Relaxed structures from a DFT study of Ru on Al's site at the 1/2⟨110⟩ edge dislocation in Al (Fm-3m)

They can include metastable forms and reference structures, such as a clean host or a free molecule. Learned potentials proposed many of the starting structures, and made any amorphous part.

The defect in the dipole's cell (Al743Ru), relaxed in PBEsol with the first 502 atoms held:
744
Lattice="44.2214 0 0 0.0733 27.8419 2.4589 0 0 9.8355" pbc="T T T"
Al 5.705 1.381 0.748
Al 17.616 1.38 0.744
Al 8.663 1.494 0.717
Al 11.652 1.538 0.703
Al 14.649 1.497 0.713
Al 35.269 0.74 0.849
Al 29.39 0.795 0.841
Al 38.201 0.826 0.834
Al 26.454 0.918 0.82
Al 41.128 0.952 0.814
Al 23.516 1.069 0.798
Al 44.054 1.094 0.795
Al 2.763 1.239 0.775
Al 20.571 1.227 0.774
Al 29.549 7.71 0.784
Al 26.724 7.805 0.781
Al 23.913 7.932 0.781
Al 43.688 7.966 0.775
Al 2.254 8.104 0.787
Al 21.132 8.079 0.795
Al 18.395 8.247 0.841
Al 4.997 8.258 0.827
Al 32.329 0.727 0.852
Al 7.69 8.405 0.917
Al 15.707 8.394 0.939
Al 10.361 8.413 1.019
Al 13.035 8.398 1.031
Al 7.086 3.719 1.524
Al 16.238 3.718 1.517
Al 10.112 3.793 1.476
Al 13.195 3.79 1.47
Al 33.798 3.027 1.644
Al 27.994 3.139 1.628
Al 30.898 3.052 1.641
Al 36.697 3.073 1.636
Al 39.597 3.172 1.621
Al 25.085 3.265 1.61
Al 42.499 3.298 1.605
Al 1.188 3.435 1.587
Al 22.164 3.411 1.589
Al 4.118 3.578 1.564
Al 19.221 3.568 1.561
Al 25.406 10.202 1.598
Al 22.637 10.352 1.61
Al 3.505 10.539 1.625
Al 19.889 10.521 1.634
Al 22.864 17.443 1.628
Al 20.097 17.596 1.641
Al 6.101 17.719 1.649
Al 17.312 17.719 1.646
Al 8.904 17.8 1.65
Al 11.71 17.828 1.65
Al 14.514 17.8 1.649
Al 6.241 10.697 1.658
Al 17.155 10.689 1.668
Al 8.977 10.79 1.696
Al 11.7 10.8 1.716
Al 14.421 10.78 1.704
Al 11.655 6.036 2.095
Al 8.524 6.027 2.199
Al 14.783 6.018 2.173
Al 5.454 5.922 2.335
Al 17.883 5.912 2.322
Al 32.364 5.342 2.441
Al 29.497 5.393 2.436
Al 35.23 5.352 2.439
Al 38.097 5.42 2.431
Al 26.625 5.492 2.425
Al 40.967 5.527 2.42
Al 23.745 5.62 2.411
Al 43.842 5.652 2.407
Al 2.512 5.784 2.388
Al 20.845 5.761 2.386
Al 24.095 12.63 2.425
Al 21.346 12.799 2.448
Al 24.37 19.717 2.442
Al 1.468 26.739 2.443
Al 22.008 26.727 2.445
Al 4.394 26.88 2.424
Al 19.069 26.879 2.423
Al 7.321 27.003 2.404
Al 16.133 27.007 2.401
Al 4.802 12.976 2.467
Al 18.598 12.964 2.473
Al 7.563 13.094 2.491
Al 10.326 13.146 2.512
Al 13.083 13.143 2.515
Al 15.841 13.085 2.497
Al 21.592 19.866 2.459
Al 4.633 19.992 2.464
Al 18.784 19.995 2.46
Al 7.463 20.091 2.46
Al 10.297 20.148 2.455
Al 13.13 20.15 2.454
Al 15.961 20.096 2.456
Al 27.911 26.417 2.5
Al 24.955 26.569 2.469
Al 42.76 26.595 2.463
Al 22.045 1.147 3.245
Al 1.297 1.166 3.244
Al 4.233 1.311 3.221
Al 19.095 1.305 3.219
Al 7.181 1.444 3.191
Al 16.135 1.446 3.186
Al 10.153 1.526 3.166
Al 13.155 1.528 3.164
Al 28.135 7.753 3.241
Al 25.316 7.866 3.239
Al 0.865 8.034 3.237
Al 22.517 8.003 3.244
Al 33.799 0.723 3.311
Al 30.859 0.752 3.307
Al 36.736 0.776 3.302
Al 27.922 0.852 3.29
Al 39.665 0.886 3.283
Al 24.986 0.992 3.268
Al 42.591 1.023 3.263
Al 3.632 8.179 3.261
Al 19.757 8.16 3.271
Al 6.349 8.34 3.325
Al 17.047 8.333 3.343
Al 22.78 15.08 3.26
Al 20.027 15.244 3.281
Al 6.145 15.385 3.292
Al 17.263 15.379 3.293
Al 8.927 15.467 3.3
Al 11.709 15.494 3.305
Al 14.488 15.464 3.302
Al 26.151 21.96 3.344
Al 23.22 22.108 3.301
Al 3.112 22.243 3.283
Al 20.329 22.245 3.282
Al 5.983 22.359 3.272
Al 8.851 22.444 3.263
Al 14.583 22.448 3.261
Al 17.453 22.364 3.269
Al 11.717 22.477 3.258
Al 9.027 8.428 3.433
Al 11.697 8.394 3.499
Al 14.37 8.41 3.452
Al 11.652 3.796 3.923
Al 2.65 3.506 4.036
Al 20.697 3.488 4.035
Al 17.735 3.647 4
Al 5.596 3.651 4.005
Al 8.59 3.769 3.958
Al 14.726 3.768 3.95
Al 32.348 3.03 4.102
Al 35.247 3.042 4.1
Al 29.447 3.089 4.094
Al 38.147 3.118 4.088
Al 26.541 3.199 4.078
Al 41.047 3.233 4.072
Al 23.627 3.337 4.059
Al 43.952 3.366 4.055
Al 26.798 10.138 4.054
Al 24.019 10.274 4.062
Al 21.261 10.434 4.079
Al 2.13 10.458 4.072
Al 4.874 10.62 4.099
Al 18.521 10.609 4.109
Al 15.787 10.747 4.146
Al 7.609 10.757 4.136
Al 24.239 17.359 4.075
Al 21.483 17.522 4.095
Al 4.702 17.663 4.107
Al 18.706 17.662 4.103
Al 7.502 17.765 4.108
Al 10.307 17.821 4.109
Al 13.113 17.821 4.108
Al 15.914 17.766 4.107
Al 24.828 24.307 4.126
Al 1.567 24.467 4.101
Al 21.895 24.46 4.102
Al 4.472 24.598 4.084
Al 18.979 24.6 4.082
Al 7.372 24.71 4.068
Al 16.072 24.715 4.065
Al 10.271 24.779 4.057
Al 13.17 24.782 4.056
Al 10.341 10.801 4.169
Al 13.059 10.794 4.173
Al 10.096 6.039 4.586
Al 13.213 6.032 4.57
Al 6.968 5.985 4.738
Al 16.353 5.978 4.715
Al 19.376 5.836 4.822
Al 3.973 5.853 4.828
Al 11.724 27.094 4.846
Al 33.797 5.339 4.899
Al 28.062 5.438 4.89
Al 30.931 5.361 4.898
Al 36.663 5.38 4.894
Al 39.532 5.47 4.885
Al 25.187 5.554 4.878
Al 42.403 5.588 4.873
Al 1.063 5.718 4.858
Al 22.299 5.689 4.859
Al 25.473 12.552 4.875
Al 22.72 12.714 4.894
Al 3.424 12.899 4.914
Al 19.973 12.884 4.919
Al 6.181 13.042 4.938
Al 17.221 13.032 4.944
Al 22.986 19.793 4.912
Al 20.191 19.933 4.919
Al 6.047 20.046 4.921
Al 17.374 20.05 4.917
Al 8.88 20.126 4.916
Al 14.546 20.129 4.914
Al 11.713 20.156 4.913
Al 26.432 26.49 4.943
Al 23.481 26.648 4.915
Al 44.226 26.667 4.911
Al 2.931 26.811 4.892
Al 20.538 26.804 4.893
Al 5.857 26.946 4.872
Al 17.601 26.947 4.871
Al 8.787 27.05 4.854
Al 14.664 27.054 4.852
Al 8.945 13.128 4.961
Al 14.462 13.121 4.967
Al 11.705 13.151 4.976
Al 29.393 26.355 4.975
Al 8.663 1.494 5.635
Al 11.652 1.538 5.621
Al 14.649 1.497 5.631
Al 26.454 0.919 5.738
Al 41.128 0.952 5.732
Al 23.516 1.069 5.716
Al 44.054 1.094 5.713
Al 2.763 1.239 5.692
Al 20.571 1.227 5.692
Al 5.705 1.381 5.666
Al 17.616 1.38 5.662
Al 29.549 7.71 5.702
Al 26.724 7.805 5.698
Al 23.913 7.932 5.698
Al 43.688 7.966 5.693
Al 2.254 8.104 5.704
Al 21.132 8.079 5.712
Al 4.997 8.258 5.745
Al 24.154 14.994 5.707
Al 21.405 15.164 5.73
Al 4.758 15.325 5.746
Al 18.647 15.317 5.747
Al 21.772 22.178 5.749
Al 4.548 22.304 5.736
Al 18.89 22.308 5.734
Al 7.418 22.407 5.726
Al 16.018 22.412 5.723
Al 10.284 22.468 5.719
Al 13.15 22.47 5.718
Al 32.329 0.727 5.77
Al 35.269 0.74 5.767
Al 29.39 0.795 5.759
Al 38.201 0.826 5.752
Al 18.395 8.247 5.759
Al 7.69 8.405 5.835
Al 7.536 15.433 5.756
Al 15.876 15.428 5.757
Al 10.318 15.488 5.762
Al 13.099 15.486 5.763
Al 24.678 22.036 5.776
Al 10.361 8.413 5.937
Al 13.035 8.397 5.948
Al 15.707 8.394 5.856
Al 7.086 3.719 6.442
Al 16.238 3.718 6.435
Al 10.112 3.792 6.393
Al 13.195 3.789 6.388
Al 27.994 3.139 6.546
Al 39.597 3.172 6.539
Al 25.085 3.265 6.528
Al 42.499 3.298 6.522
Al 1.188 3.435 6.505
Al 22.164 3.411 6.507
Al 4.118 3.578 6.481
Al 19.221 3.568 6.479
Al 25.406 10.202 6.516
Al 22.637 10.352 6.528
Al 3.505 10.539 6.543
Al 22.864 17.443 6.545
Al 20.435 24.532 6.55
Al 5.922 24.658 6.534
Al 17.525 24.662 6.532
Al 8.822 24.752 6.52
Al 11.72 24.79 6.514
Al 14.621 24.756 6.518
Al 33.798 3.027 6.561
Al 30.898 3.052 6.558
Al 36.697 3.073 6.554
Al 19.889 10.521 6.552
Al 6.241 10.697 6.576
Al 17.155 10.689 6.586
Al 8.977 10.79 6.614
Al 11.7 10.8 6.634
Al 14.421 10.78 6.622
Al 20.097 17.596 6.559
Al 6.101 17.719 6.567
Al 17.312 17.719 6.564
Al 8.904 17.8 6.567
Al 11.71 17.828 6.567
Al 14.514 17.8 6.566
Al 26.307 24.227 6.601
Al 23.359 24.385 6.572
Al 3.02 24.534 6.551
Al 11.655 6.036 7.013
Al 8.525 6.027 7.116
Al 14.782 6.018 7.09
Al 17.883 5.912 7.24
Al 38.097 5.42 7.349
Al 26.625 5.492 7.343
Al 40.967 5.527 7.338
Al 23.745 5.62 7.328
Al 43.842 5.652 7.325
Al 2.512 5.784 7.306
Al 20.845 5.761 7.304
Al 5.454 5.922 7.253
Al 24.095 12.63 7.343
Al 4.394 26.88 7.342
Al 19.069 26.879 7.341
Al 7.321 27.003 7.321
Al 16.133 27.007 7.319
Al 10.255 27.081 7.307
Al 13.195 27.084 7.307
Al 32.364 5.342 7.358
Al 29.497 5.393 7.354
Al 35.23 5.352 7.356
Al 21.346 12.799 7.365
Al 4.802 12.976 7.385
Al 18.598 12.964 7.391
Al 7.563 13.094 7.408
Al 10.326 13.146 7.43
Al 13.083 13.143 7.433
Al 15.841 13.085 7.415
Al 24.37 19.717 7.36
Al 21.592 19.866 7.376
Al 4.633 19.992 7.382
Al 18.784 19.995 7.377
Al 7.463 20.091 7.377
Al 10.297 20.148 7.373
Al 13.13 20.15 7.372
Al 15.961 20.096 7.374
Al 27.911 26.417 7.418
Al 24.955 26.569 7.387
Al 42.76 26.595 7.38
Al 1.468 26.739 7.361
Al 22.008 26.727 7.363
Al 4.233 1.311 8.139
Al 19.095 1.305 8.136
Al 7.181 1.444 8.108
Al 16.135 1.446 8.104
Al 10.153 1.526 8.083
Al 13.154 1.528 8.081
Al 33.799 0.723 8.229
Al 30.859 0.752 8.224
Al 36.736 0.776 8.219
Al 27.922 0.852 8.207
Al 39.665 0.886 8.2
Al 24.986 0.992 8.185
Al 42.591 1.023 8.18
Al 22.045 1.147 8.163
Al 1.297 1.166 8.161
Al 28.135 7.753 8.158
Al 25.316 7.866 8.156
Al 0.865 8.034 8.155
Al 22.518 8.003 8.161
Al 3.632 8.179 8.178
Al 19.757 8.159 8.188
Al 6.349 8.34 8.242
Al 22.78 15.08 8.178
Al 20.027 15.244 8.198
Al 6.145 15.385 8.21
Al 17.263 15.379 8.211
Al 8.927 15.467 8.218
Al 11.709 15.494 8.223
Al 14.488 15.464 8.22
Al 23.22 22.108 8.219
Al 3.112 22.243 8.201
Al 20.329 22.245 8.2
Al 5.983 22.359 8.19
Al 8.851 22.444 8.18
Al 14.583 22.448 8.178
Al 17.453 22.364 8.187
Al 11.717 22.477 8.176
Al 17.047 8.334 8.26
Al 26.151 21.96 8.262
Al 9.026 8.428 8.35
Al 11.697 8.394 8.416
Al 14.37 8.41 8.369
Al 11.652 3.796 8.841
Al 17.735 3.647 8.917
Al 5.597 3.651 8.922
Al 8.59 3.769 8.875
Al 14.726 3.768 8.867
Al 32.348 3.03 9.02
Al 35.247 3.042 9.017
Al 29.447 3.089 9.011
Al 38.147 3.118 9.005
Al 26.541 3.199 8.996
Al 41.047 3.233 8.989
Al 23.627 3.337 8.976
Al 43.952 3.366 8.972
Al 2.649 3.506 8.953
Al 20.697 3.488 8.953
Al 26.798 10.138 8.971
Al 24.019 10.274 8.979
Al 21.261 10.434 8.996
Al 2.13 10.458 8.99
Al 4.874 10.62 9.017
Al 18.522 10.609 9.026
Al 24.239 17.359 8.993
Al 21.483 17.522 9.012
Al 4.702 17.663 9.024
Al 18.706 17.662 9.021
Al 7.502 17.765 9.025
Al 10.307 17.821 9.026
Al 13.113 17.821 9.025
Al 15.914 17.766 9.024
Al 24.828 24.307 9.044
Al 1.567 24.467 9.018
Al 21.895 24.46 9.019
Al 4.472 24.598 9.001
Al 18.979 24.6 8.999
Al 7.372 24.71 8.985
Al 16.072 24.715 8.983
Al 10.271 24.779 8.975
Al 13.17 24.782 8.974
Al 15.787 10.747 9.063
Al 7.609 10.757 9.053
Al 10.341 10.801 9.086
Al 13.059 10.794 9.09
Al 10.095 6.039 9.503
Al 13.213 6.032 9.488
Al 16.352 5.978 9.631
Al 19.376 5.836 9.739
Al 3.973 5.853 9.745
Al 6.968 5.985 9.654
Al 33.797 5.339 9.816
Al 28.062 5.438 9.807
Al 30.931 5.361 9.815
Al 36.663 5.38 9.811
Al 39.532 5.47 9.802
Al 25.187 5.554 9.795
Al 42.403 5.588 9.79
Al 1.063 5.718 9.775
Al 22.299 5.689 9.777
Al 25.473 12.552 9.792
Al 22.72 12.714 9.812
Al 3.424 12.899 9.832
Al 19.973 12.884 9.837
Al 22.986 19.793 9.829
Al 20.191 19.933 9.836
Al 6.047 20.046 9.838
Al 17.374 20.05 9.834
Al 8.88 20.126 9.833
Al 14.546 20.129 9.831
Al 11.713 20.156 9.83
Al 23.481 26.648 9.833
Al 44.226 26.667 9.828
Al 2.931 26.811 9.81
Al 20.538 26.804 9.81
Al 5.857 26.946 9.79
Al 17.601 26.948 9.788
Al 8.787 27.05 9.771
Al 11.724 27.094 9.764
Al 14.664 27.054 9.77
Al 6.181 13.042 9.855
Al 17.221 13.032 9.861
Al 8.945 13.128 9.878
Al 14.462 13.122 9.884
Al 11.705 13.151 9.893
Al 29.393 26.355 9.893
Al 26.432 26.49 9.86
Al 24.154 14.994 10.624
Al 21.405 15.164 10.648
Al 7.418 22.407 10.643
Al 16.018 22.412 10.64
Al 10.284 22.468 10.636
Al 13.15 22.47 10.635
Al 4.758 15.325 10.664
Al 18.647 15.317 10.664
Al 7.536 15.433 10.673
Al 15.876 15.428 10.674
Al 10.318 15.488 10.68
Al 13.099 15.486 10.681
Al 24.677 22.036 10.693
Al 21.772 22.178 10.667
Al 4.548 22.304 10.654
Al 18.89 22.308 10.651
Al 17.525 24.662 11.449
Al 8.822 24.751 11.437
Al 11.72 24.79 11.431
Al 14.621 24.756 11.435
Al 26.307 24.227 11.519
Al 23.359 24.385 11.489
Al 3.02 24.534 11.468
Al 20.435 24.532 11.468
Al 5.922 24.658 11.452
Al 10.255 27.081 12.225
Al 13.195 27.084 12.224
Al 32.383 7.666 0.787
Al 35.218 7.673 0.787
Al 38.045 7.737 0.783
Al 40.872 7.843 0.776
Al 31.091 17.023 1.538
Al 33.847 16.99 1.538
Al 30.994 10.007 1.591
Al 33.804 9.993 1.596
Al 28.194 10.083 1.593
Al 36.603 10.053 1.595
Al 39.398 10.12 1.598
Al 42.195 10.236 1.596
Al 0.749 10.382 1.605
Ru 36.503 16.996 1.577
Al 28.351 17.109 1.57
Al 39.177 17.134 1.588
Al 25.612 17.272 1.603
Al 41.967 17.303 1.625
Al 0.515 17.455 1.64
Al 3.302 17.599 1.646
Al 35.138 19.295 2.235
Al 32.479 19.399 2.193
Al 37.76 19.343 2.333
Al 29.796 19.409 2.285
Al 32.402 12.32 2.399
Al 29.627 12.376 2.401
Al 35.192 12.373 2.403
Al 37.965 12.443 2.413
Al 26.855 12.483 2.41
Al 40.748 12.508 2.421
Al 43.509 12.661 2.431
Al 2.045 12.821 2.446
Al 27.105 19.547 2.39
Al 40.456 19.571 2.415
Al 43.233 19.729 2.46
Al 1.811 19.865 2.466
Al 30.887 26.305 2.529
Al 33.891 26.268 2.53
Al 36.865 26.332 2.515
Al 39.816 26.446 2.485
Al 30.965 7.68 3.245
Al 33.797 7.659 3.247
Al 36.631 7.698 3.241
Al 39.464 7.783 3.238
Al 42.283 7.902 3.234
Al 33.768 14.636 3.208
Al 31.03 14.678 3.2
Al 28.28 14.77 3.214
Al 36.554 14.766 3.173
Al 39.343 14.775 3.248
Al 25.527 14.911 3.235
Al 42.078 14.939 3.259
Al 0.606 15.104 3.269
Al 3.37 15.256 3.282
Al 41.555 21.971 3.319
Al 0.237 22.112 3.296
Al 38.589 21.821 3.37
Al 35.5 21.727 3.515
Al 29.197 21.821 3.459
Al 32.358 21.767 3.581
Al 35.176 17.014 3.935
Al 35.203 10.001 4.05
Al 32.458 16.992 3.985
Al 29.721 17.057 4.012
Al 37.849 17.071 3.974
Al 26.982 17.186 4.046
Al 29.593 10.039 4.052
Al 32.398 9.993 4.053
Al 38.003 10.066 4.05
Al 40.801 10.173 4.056
Al 43.586 10.307 4.061
Al 40.583 17.207 4.058
Al 43.352 17.381 4.093
Al 1.907 17.53 4.102
Al 39.927 24.173 4.138
Al 42.872 24.323 4.117
Al 30.817 24.032 4.209
Al 33.918 23.997 4.223
Al 36.948 24.044 4.185
Al 27.795 24.149 4.161
Al 31.138 19.389 4.684
Al 33.806 19.386 4.657
Al 36.456 19.384 4.807
Al 28.454 19.463 4.801
Al 39.113 19.48 4.844
Al 31.012 12.34 4.861
Al 33.796 12.319 4.866
Al 28.237 12.422 4.864
Al 36.578 12.362 4.863
Al 39.359 12.448 4.88
Al 42.131 12.581 4.887
Al 0.669 12.74 4.896
Al 25.744 19.633 4.88
Al 41.842 19.644 4.896
Al 0.41 19.799 4.924
Al 3.22 19.931 4.923
Al 41.29 26.521 4.931
Al 32.389 26.272 4.989
Al 35.382 26.289 4.986
Al 38.343 26.383 4.956
Al 35.176 14.689 5.622
Al 37.936 14.754 5.646
Al 32.382 7.664 5.706
Al 35.216 7.675 5.703
Al 38.047 7.738 5.699
Al 40.874 7.84 5.695
Al 29.659 14.719 5.666
Al 32.413 14.661 5.661
Al 26.901 14.834 5.682
Al 40.698 14.862 5.713
Al 43.449 15.021 5.724
Al 1.99 15.179 5.734
Al 1.676 22.178 5.748
Al 27.652 21.884 5.847
Al 40.087 21.905 5.79
Al 43.014 22.041 5.762
Al 37.061 21.79 5.918
Al 30.785 21.781 5.992
Al 33.914 21.752 6.038
Al 33.798 17.002 6.449
Al 30.996 10.011 6.513
Al 33.801 9.988 6.515
Al 36.603 10.031 6.512
Al 28.196 10.085 6.513
Al 39.402 10.112 6.516
Al 42.194 10.24 6.517
Al 0.749 10.384 6.525
Al 31.081 17.029 6.459
Al 36.517 17.028 6.474
Al 28.344 17.11 6.488
Al 39.242 17.142 6.52
Al 25.611 17.273 6.521
Al 41.981 17.302 6.542
Al 0.524 17.455 6.557
Al 3.303 17.599 6.564
Al 29.298 24.078 6.642
Al 38.449 24.115 6.617
Al 41.407 24.255 6.582
Al 0.112 24.396 6.565
Al 32.36 24.012 6.683
Al 35.438 24.007 6.673
Al 32.454 19.421 7.117
Al 35.119 19.347 7.199
Al 29.787 19.413 7.204
Al 32.407 12.33 7.319
Al 35.187 12.335 7.322
Al 29.627 12.382 7.321
Al 37.968 12.399 7.33
Al 26.855 12.482 7.327
Al 40.742 12.521 7.34
Al 43.508 12.668 7.35
Al 37.787 19.408 7.312
Al 27.1 19.546 7.309
Al 40.49 19.588 7.34
Al 2.046 12.821 7.363
Al 43.242 19.73 7.375
Al 1.816 19.866 7.385
Al 30.885 26.305 7.442
Al 33.887 26.27 7.449
Al 36.864 26.327 7.432
Al 39.82 26.452 7.401
Al 31.059 14.696 8.124
Al 33.818 14.671 8.129
Al 36.556 14.689 8.085
Al 28.284 14.769 8.131
Al 30.965 7.681 8.163
Al 33.799 7.665 8.165
Al 36.631 7.7 8.16
Al 39.461 7.788 8.157
Al 42.283 7.903 8.152
Al 39.293 14.805 8.169
Al 25.529 14.91 8.154
Al 42.052 14.954 8.183
Al 0.602 15.101 8.187
Al 3.369 15.255 8.201
Al 41.565 21.987 8.229
Al 0.239 22.114 8.214
Al 38.604 21.855 8.291
Al 29.194 21.826 8.373
Al 32.346 21.78 8.512
Al 35.49 21.751 8.457
Al 32.466 17.033 8.921
Al 29.723 17.055 8.93
Al 29.595 10.043 8.97
Al 32.399 9.997 8.972
Al 35.206 10.007 8.974
Al 37.999 10.072 8.975
Al 40.797 10.179 8.975
Al 43.584 10.312 8.978
Al 35.18 16.995 8.985
Al 37.851 17.065 9.022
Al 26.982 17.184 8.964
Al 40.582 17.238 8.999
Al 43.35 17.378 9.01
Al 1.907 17.528 9.021
Al 42.877 24.329 9.033
Al 30.814 24.037 9.124
Al 33.908 24.006 9.146
Al 36.952 24.045 9.105
Al 27.794 24.15 9.079
Al 39.937 24.188 9.061
Al 31.117 19.411 9.609
Al 33.779 19.441 9.569
Al 36.456 19.289 9.725
Al 28.447 19.462 9.72
Al 31.018 12.348 9.776
Al 33.798 12.324 9.78
Al 28.239 12.424 9.781
Al 36.577 12.407 9.794
Al 39.352 12.458 9.798
Al 42.124 12.592 9.801
Al 0.668 12.741 9.815
Al 39.14 19.541 9.768
Al 25.743 19.632 9.799
Al 41.858 19.664 9.821
Al 0.412 19.796 9.842
Al 3.221 19.93 9.843
Al 32.381 26.276 9.909
Al 35.381 26.293 9.905
Al 38.346 26.386 9.876
Al 41.293 26.523 9.851
Al 29.666 14.719 10.577
Al 32.442 14.673 10.577
Al 35.202 14.732 10.601
Al 26.905 14.833 10.601
Al 37.906 14.803 10.622
Al 40.67 14.873 10.631
Al 43.442 15.023 10.637
Al 1.986 15.179 10.653
Al 40.101 21.925 10.72
Al 43.013 22.048 10.68
Al 1.675 22.177 10.666
Al 37.066 21.727 10.818
Al 27.653 21.886 10.764
Al 30.769 21.793 10.916
Al 33.92 21.763 10.975
Al 38.437 24.099 11.537
Al 41.411 24.258 11.509
Al 0.113 24.397 11.486
Al 32.359 24.012 11.602
Al 35.457 23.997 11.583
Al 29.298 24.081 11.561
